Relaxed structures: F-43m InP(111)B on R-3m TlBiS2(0001)

4 cells of InP(111)B on 4 of TlBiS2(0001), with [01-1] along [1-210]; the film is strained by −1.5% and −1.5% in the plane and +1.0% along its normal. The learned potential PET-MAD placed the film on the substrate, for up to three pairs of terminations. DFT then relaxed up to 6 Å on each side of the interface, with the rest of the substrate held and the rest of the film rigid, and the same atoms of each slab alone.

The interface (12 Bi, 28 In, 28 P, 24 S and 12 Tl atoms), relaxed in r2SCAN+rVV10:
104
Lattice="-8.201 0 0 4.1005 -7.1023 0 0 0 57.6" pbc="T T F"
Tl -2.105 -3.583 6.622
Tl -4.155 -0.032 6.622
S -0.07 -4.772 8.463
S -4.048 -4.698 8.517
S -2.12 -1.221 8.463
S -6.098 -1.146 8.517
Bi -2.069 -5.924 10.05
Bi -4.119 -2.373 10.05
Bi 2.037 -5.92 10.058
Bi -0.014 -2.369 10.058
S 0.065 -7.059 11.642
S 1.984 -3.586 11.604
S -1.985 -3.508 11.642
S -0.066 -0.035 11.604
Tl -4.101 -4.735 13.738
Tl 0 -4.735 13.738
Tl -6.151 -1.184 13.738
Tl -2.05 -1.184 13.738
S -2.05 -5.919 15.844
S 2.05 -5.919 15.844
S -4.101 -2.367 15.844
S 0 -2.367 15.844
Bi -2.05 -3.551 17.414
Bi 2.05 -3.551 17.414
Bi -4.101 0 17.414
Bi 0 0 17.414
S -4.101 -4.735 18.983
S 0 -4.735 18.983
S -6.151 -1.184 18.983
S -2.05 -1.184 18.983
Tl -2.05 -5.919 21.089
Tl 2.05 -5.919 21.089
Tl -4.101 -2.367 21.089
Tl 0 -2.367 21.089
S -0.015 -0.021 23.136
S 1.964 -3.616 23.228
S 0.026 -6.983 23.265
S -1.936 -3.604 23.259
Bi -0.009 -4.734 24.713
Bi -4.125 -4.756 24.807
Bi -6.181 -1.192 24.794
Bi -1.986 -1.155 24.834
S -4.131 -2.391 26.239
S -2.214 -6.029 26.374
S 0.043 -2.151 26.449
S 2.276 -6.019 26.465
Tl -0.029 -7.081 28.186
Tl -2.025 -3.603 28.158
In -0.063 -0.032 28.278
P -4.123 -4.919 30.038
P -6.328 -1.11 30.02
P -0.024 -4.769 30.136
P -1.982 -1.151 30.07
In -4.202 -2.431 30.843
In 1.995 -5.911 31.144
In -0.015 -2.445 31.132
In -2.048 -5.919 31.164
P -4.144 -2.406 33.484
P -2.09 -5.957 33.68
P 2.015 -5.957 33.669
P -0.037 -2.401 33.659
In -2.089 -3.588 34.507
In 2.012 -3.588 34.507
In -4.139 -0.037 34.507
In -0.038 -0.037 34.507
P -2.089 -3.588 37.053
P 2.011 -3.588 37.053
P -4.139 -0.037 37.053
P -0.039 -0.037 37.053
In -4.139 -4.772 37.939
In -0.038 -4.772 37.939
In -6.189 -1.221 37.939
In -2.089 -1.221 37.939
P -4.139 -4.772 40.486
P -0.039 -4.772 40.486
P -6.19 -1.221 40.486
P -2.089 -1.221 40.486
In -2.089 -5.956 41.372
In 2.012 -5.956 41.372
In -4.139 -2.405 41.372
In -0.038 -2.405 41.372
P -2.089 -5.956 43.918
P 2.011 -5.956 43.918
P -4.139 -2.405 43.918
P -0.039 -2.405 43.918
In -2.089 -3.588 44.804
In 2.012 -3.588 44.804
In -4.139 -0.037 44.804
In -0.038 -0.037 44.804
P -2.098 -3.579 47.337
P 2.021 -3.58 47.337
P -4.14 -0.043 47.337
P -0.037 -0.035 47.365
In -0.039 -4.767 48.17
In -4.138 -4.75 48.264
In -6.171 -1.228 48.268
In -2.107 -1.226 48.266
P -0.04 -4.766 50.775
P -4.138 -4.444 50.849
P -5.912 -1.376 50.856
P -2.366 -1.37 50.851
In -2.244 -6.039 50.977
In 2.166 -6.035 50.977
In -0.04 -2.222 50.975

The strained slab of F-43m InP(111)B alone (28 In and 28 P atoms), relaxed in r2SCAN+rVV10:
56
Lattice="-8.201 0 0 4.1005 -7.1023 0 0 0 35.84" pbc="T T F"
In -4.164 -0.025 6.899
P -4.146 -4.77 7.929
P -0.046 -4.893 8.207
P -6.089 -1.156 8.208
P -2.22 -1.147 8.195
In -0.058 -2.395 8.747
In 2.159 -5.86 9.147
In -4.151 -2.583 9.148
In -2.256 -5.86 9.153
P -0.046 -2.404 11.438
P -2.096 -5.955 11.67
P 2.007 -5.956 11.665
P -4.144 -2.406 11.665
In -2.095 -3.588 12.49
In 2.006 -3.588 12.49
In -4.145 -0.037 12.49
In -0.045 -0.037 12.49
P -2.095 -3.588 15.036
P 2.005 -3.588 15.036
P -4.146 -0.037 15.036
P -0.045 -0.037 15.036
In -4.145 -4.772 15.922
In -0.045 -4.772 15.922
In -6.195 -1.221 15.922
In -2.095 -1.221 15.922
P -4.146 -4.772 18.469
P -0.045 -4.772 18.469
P -6.196 -1.221 18.469
P -2.095 -1.221 18.469
In -2.095 -5.956 19.355
In 2.006 -5.956 19.355
In -4.145 -2.405 19.355
In -0.045 -2.405 19.355
P -2.095 -5.956 21.901
P 2.005 -5.956 21.901
P -4.146 -2.405 21.901
P -0.045 -2.405 21.901
In -2.095 -3.588 22.787
In 2.006 -3.588 22.787
In -4.145 -0.037 22.787
In -0.045 -0.037 22.787
P -2.104 -3.579 25.32
P 2.015 -3.58 25.321
P -4.146 -0.043 25.32
P -0.043 -0.035 25.348
In -0.045 -4.767 26.153
In -4.144 -4.75 26.247
In -2.113 -1.227 26.249
In -6.177 -1.228 26.251
P -0.046 -4.766 28.758
P -4.144 -4.444 28.832
P -5.918 -1.376 28.839
P -2.372 -1.371 28.834
In -2.25 -6.039 28.96
In 2.16 -6.035 28.96
In -0.046 -2.222 28.958

The interface (12 Bi, 28 In, 28 P, 24 S and 12 Tl atoms), relaxed in r2SCAN+rVV10:
104
Lattice="-8.201 0 0 4.1005 -7.1023 0 0 0 60.48" pbc="T T F"
Tl -2.105 -3.583 6.595
Tl -4.155 -0.032 6.595
S -0.07 -4.772 8.436
S -2.12 -1.221 8.436
S -4.048 -4.698 8.49
S -6.098 -1.146 8.49
Bi -2.069 -5.924 10.023
Bi 2.037 -5.92 10.032
Bi -4.119 -2.373 10.023
Bi -0.014 -2.369 10.032
S 0.065 -7.059 11.615
S 1.984 -3.586 11.578
S -1.985 -3.508 11.615
S -0.066 -0.035 11.578
Tl -4.101 -4.735 13.711
Tl 0 -4.735 13.711
Tl -6.151 -1.184 13.711
Tl -2.05 -1.184 13.711
S -2.05 -5.919 15.817
S 2.05 -5.919 15.817
S -4.101 -2.367 15.817
S 0 -2.367 15.817
Bi -2.05 -3.551 17.387
Bi 2.05 -3.551 17.387
Bi -4.101 0 17.387
Bi 0 0 17.387
S -4.101 -4.735 18.956
S 0 -4.735 18.956
S -6.151 -1.184 18.956
S -2.05 -1.184 18.956
Tl -2.05 -5.919 21.062
Tl 2.05 -5.919 21.062
Tl -4.101 -2.367 21.062
Tl 0 -2.367 21.062
S -4.061 -7.101 23.111
S -6.104 -3.56 23.108
S -2.082 -3.605 23.109
S -4.081 -0.021 23.075
Bi 0.041 -4.751 24.717
Bi -4.079 -4.737 24.696
Bi -6.148 -1.195 24.686
Bi -2.03 -1.176 24.72
S -2.018 -5.926 26.238
S -4.069 -2.376 26.24
S 0.04 -2.37 26.196
S 2.005 -5.974 26.266
Tl -1.943 -3.519 28.081
Tl -4.085 -0.024 28.106
P -3.947 -4.674 30.367
P 0.274 -4.674 30.37
P -1.833 -1.053 30.373
In 2.267 -5.842 31.455
In -1.843 -5.459 31.488
In -3.549 -2.486 31.511
In -0.068 -2.449 31.478
P -1.839 -5.866 34.002
P 2.263 -5.843 34.011
P -3.916 -2.275 34.015
P 0.23 -2.28 34.007
In -3.907 -7.016 34.899
In 0.228 -7.01 34.9
In -5.946 -3.497 34.899
In -1.843 -3.475 34.892
P -3.882 -7.029 37.446
P 0.219 -7.029 37.446
P -5.932 -3.478 37.446
P -1.832 -3.478 37.446
In -3.881 -4.662 38.332
In 0.219 -4.662 38.332
In -5.932 -1.111 38.332
In -1.831 -1.111 38.332
P -3.882 -4.662 40.879
P 0.219 -4.662 40.879
P -5.932 -1.111 40.879
P -1.831 -1.111 40.879
In -1.831 -5.846 41.765
In 2.27 -5.846 41.765
In -3.881 -2.295 41.765
In 0.219 -2.295 41.765
P -1.831 -5.846 44.311
P 2.269 -5.846 44.311
P -3.882 -2.294 44.311
P 0.219 -2.294 44.311
In -3.881 -7.029 45.197
In 0.219 -7.029 45.197
In -5.932 -3.478 45.197
In -1.831 -3.478 45.197
P -3.882 -7.029 47.744
P 0.219 -7.029 47.744
P -5.932 -3.478 47.744
P -1.832 -3.478 47.744
In -3.882 -4.663 48.545
In 0.219 -4.662 48.547
In -5.932 -1.11 48.544
In -1.832 -1.11 48.868
P -3.918 -4.636 51.063
P 0.25 -4.637 51.068
P -5.935 -1.147 51.062
In -1.835 -5.844 51.382
P -1.833 -1.108 51.678
In 2.268 -5.618 52.289
In -4.077 -2.403 52.291
In 0.413 -2.401 52.295
P -5.93 -3.474 53.888

The strained slab of F-43m InP(111)B alone (28 In and 28 P atoms), relaxed in r2SCAN+rVV10:
56
Lattice="-8.201 0 0 4.1005 -7.1023 0 0 0 38.4" pbc="T T F"
P -3.962 -4.703 7.448
P 0.284 -4.713 7.446
P -1.848 -1.039 7.451
In 2.263 -5.853 8.578
In -1.841 -5.398 8.562
In -3.501 -2.528 8.572
In -0.185 -2.53 8.562
P -1.834 -5.892 11.073
P 2.267 -5.855 11.122
P -3.92 -2.284 11.081
P 0.248 -2.285 11.073
In -3.901 -7.029 11.978
In 0.231 -7.026 11.978
In -5.938 -3.507 11.978
In -1.836 -3.486 11.96
P -3.875 -7.044 14.522
P 0.225 -7.044 14.522
P -5.926 -3.493 14.522
P -1.825 -3.493 14.522
In -3.875 -4.677 15.407
In 0.226 -4.677 15.407
In -5.925 -1.126 15.407
In -1.825 -1.126 15.407
P -3.875 -4.677 17.954
P 0.225 -4.677 17.954
P -5.926 -1.126 17.954
P -1.825 -1.126 17.954
In -1.825 -5.86 18.84
In 2.276 -5.86 18.84
In -3.875 -2.309 18.84
In 0.226 -2.309 18.84
P -1.825 -5.86 21.387
P 2.275 -5.86 21.387
P -3.875 -2.309 21.387
P 0.225 -2.309 21.387
In -3.875 -7.044 22.273
In 0.226 -7.044 22.273
In -5.925 -3.493 22.273
In -1.825 -3.493 22.273
P -3.875 -7.044 24.819
P 0.225 -7.044 24.819
P -5.926 -3.493 24.819
P -1.825 -3.493 24.819
In -3.876 -4.678 25.62
In 0.225 -4.677 25.623
In -5.926 -1.125 25.619
In -1.826 -1.125 25.944
P -3.912 -4.651 28.138
P 0.257 -4.652 28.143
P -5.929 -1.162 28.137
In -1.828 -5.859 28.458
P -1.826 -1.123 28.753
In 2.274 -5.633 29.365
In -4.071 -2.417 29.366
In 0.42 -2.416 29.371
P -5.924 -3.489 30.964
